Relaxed crystal structures

Sc2TcAg (P4/mmm), relaxed in r2SCAN:
{"group": "P4/mmm", "cell": {"a": 3.306, "c": 6.721}, "sites": [["Sc", "2g", 0, 0, 0.2229], ["Tc", "1c", 0.5, 0.5, 0], ["Ag", "1d", 0.5, 0.5, 0.5]]}

Sc2TcZn (P4/mmm), relaxed in r2SCAN:
{"group": "P4/mmm", "cell": {"a": 3.315, "c": 6.476}, "sites": [["Sc", "2g", 0, 0, 0.2311], ["Tc", "1c", 0.5, 0.5, 0], ["Zn", "1d", 0.5, 0.5, 0.5]]}

Lu2TcAg (P4/mmm), relaxed in r2SCAN:
{"group": "P4/mmm", "cell": {"a": 3.414, "c": 6.998}, "sites": [["Lu", "2g", 0, 0, 0.2257], ["Tc", "1c", 0.5, 0.5, 0], ["Ag", "1d", 0.5, 0.5, 0.5]]}

Sc2TcCu (P4/mmm), relaxed in r2SCAN:
{"group": "P4/mmm", "cell": {"a": 3.27, "c": 6.349}, "sites": [["Sc", "2g", 0, 0, 0.2391], ["Tc", "1c", 0.5, 0.5, 0], ["Cu", "1d", 0.5, 0.5, 0.5]]}

Sc2TcAu (P4/mmm), relaxed in r2SCAN:
{"group": "P4/mmm", "cell": {"a": 3.326, "c": 6.477}, "sites": [["Sc", "2g", 0, 0, 0.2313], ["Tc", "1c", 0.5, 0.5, 0], ["Au", "1d", 0.5, 0.5, 0.5]]}

Sc2TcPd (P4/mmm), relaxed in r2SCAN:
{"group": "P4/mmm", "cell": {"a": 3.273, "c": 6.457}, "sites": [["Sc", "2g", 0, 0, 0.2385], ["Tc", "1c", 0.5, 0.5, 0], ["Pd", "1d", 0.5, 0.5, 0.5]]}

Sc2TcPt (P4/mmm), relaxed in r2SCAN:
{"group": "P4/mmm", "cell": {"a": 3.276, "c": 6.398}, "sites": [["Sc", "2g", 0, 0, 0.2437], ["Tc", "1c", 0.5, 0.5, 0], ["Pt", "1d", 0.5, 0.5, 0.5]]}

LiSc2Tc (P4/mmm), relaxed in PBEsol:
{"group": "P4/mmm", "cell": {"a": 3.239, "c": 7.451}, "sites": [["Sc", "2g", 0, 0, 0.2001], ["Tc", "1c", 0.5, 0.5, 0], ["Li", "1d", 0.5, 0.5, 0.5]]}

Ti2TcRu (P4/mmm), relaxed in r2SCAN:
{"group": "P4/mmm", "cell": {"a": 3.073, "c": 6.176}, "sites": [["Ti", "2g", 0, 0, 0.2491], ["Tc", "1c", 0.5, 0.5, 0], ["Ru", "1d", 0.5, 0.5, 0.5]]}

Ti2TcRu (P4/mmm), relaxed in r2SCAN:
{"group": "P4/mmm", "cell": {"a": 3.076, "c": 24.685}, "sites": [["Ti", "1a", 0, 0, 0], ["Ti", "2g", 0, 0, 0.126], ["Ti", "2g", 0, 0, 0.25], ["Ti", "2g", 0, 0, 0.375], ["Ti", "1b", 0, 0, 0.5], ["Tc", "2h", 0.5, 0.5, 0.0627], ["Tc", "2h", 0.5, 0.5, 0.1891], ["Ru", "2h", 0.5, 0.5, 0.3148], ["Ru", "2h", 0.5, 0.5, 0.4383]]}

Ti2TcRu (P4/mmm), relaxed in r2SCAN:
{"group": "P4/mmm", "cell": {"a": 3.074, "c": 18.534}, "sites": [["Ti", "2g", 0, 0, 0.0841], ["Ti", "2g", 0, 0, 0.2498], ["Ti", "2g", 0, 0, 0.4165], ["Tc", "1c", 0.5, 0.5, 0], ["Tc", "2h", 0.5, 0.5, 0.1684], ["Ru", "2h", 0.5, 0.5, 0.3358], ["Ru", "1d", 0.5, 0.5, 0.5]]}

TcRuAl2 (P4/nmm), relaxed in PBEsol:
{"group": "P4/nmm", "origin": 2, "cell": {"a": 3.04, "c": 11.778}, "sites": [["Tc", "2c", 0.25, 0.25, 0.0595], ["Al", "2c", 0.25, 0.25, 0.8009], ["Ru", "2c", 0.25, 0.25, 0.321], ["Al", "2c", 0.25, 0.25, 0.5677]]}

TcRuAl2 (P4/mmm), relaxed in PBEsol:
{"group": "P4/mmm", "cell": {"a": 3.036, "c": 23.583}, "sites": [["Al", "1a", 0, 0, 0], ["Tc", "2h", 0.5, 0.5, 0.0658], ["Tc", "2g", 0, 0, 0.127], ["Al", "2h", 0.5, 0.5, 0.1966], ["Ru", "2g", 0, 0, 0.2579], ["Al", "2h", 0.5, 0.5, 0.3133], ["Al", "2g", 0, 0, 0.382], ["Ru", "2h", 0.5, 0.5, 0.4359], ["Al", "1b", 0, 0, 0.5]]}

TcOsAl2 (P4/nmm), relaxed in PBEsol:
{"group": "P4/nmm", "origin": 2, "cell": {"a": 3.067, "c": 11.672}, "sites": [["Tc", "2c", 0.25, 0.25, 0.0595], ["Al", "2c", 0.25, 0.25, 0.8013], ["Os", "2c", 0.25, 0.25, 0.3221], ["Al", "2c", 0.25, 0.25, 0.5653]]}

TcOsAl2 (P4/mmm), relaxed in PBEsol:
{"group": "P4/mmm", "cell": {"a": 3.061, "c": 23.386}, "sites": [["Al", "1a", 0, 0, 0], ["Tc", "2h", 0.5, 0.5, 0.0657], ["Tc", "2g", 0, 0, 0.1264], ["Al", "2h", 0.5, 0.5, 0.1962], ["Os", "2g", 0, 0, 0.2582], ["Al", "2h", 0.5, 0.5, 0.3142], ["Al", "2g", 0, 0, 0.3802], ["Os", "2h", 0.5, 0.5, 0.4352], ["Al", "1b", 0, 0, 0.5]]}

TcOsAl2 (P4/mmm), relaxed in r2SCAN:
{"group": "P4/mmm", "cell": {"a": 3.069, "c": 23.423}, "sites": [["Al", "1a", 0, 0, 0], ["Tc", "2h", 0.5, 0.5, 0.0662], ["Tc", "2g", 0, 0, 0.1267], ["Al", "2h", 0.5, 0.5, 0.1973], ["Os", "2g", 0, 0, 0.2589], ["Al", "2h", 0.5, 0.5, 0.3147], ["Al", "2g", 0, 0, 0.3805], ["Os", "2h", 0.5, 0.5, 0.4351], ["Al", "1b", 0, 0, 0.5]]}

TcOsAl2 (P4/nmm), relaxed in r2SCAN:
{"group": "P4/nmm", "origin": 2, "cell": {"a": 3.069, "c": 35.106}, "sites": [["Tc", "2c", 0.25, 0.25, 0.0207], ["Al", "2c", 0.25, 0.25, 0.9355], ["Tc", "2c", 0.25, 0.25, 0.1086], ["Tc", "2c", 0.25, 0.25, 0.851], ["Al", "2c", 0.25, 0.25, 0.1961], ["Os", "2c", 0.25, 0.25, 0.7628], ["Al", "2c", 0.25, 0.25, 0.2744], ["Al", "2c", 0.25, 0.25, 0.6816], ["Os", "2c", 0.25, 0.25, 0.3548], ["Al", "2c", 0.25, 0.25, 0.6019], ["Os", "2c", 0.25, 0.25, 0.4415], ["Al", "2c", 0.25, 0.25, 0.5222]]}
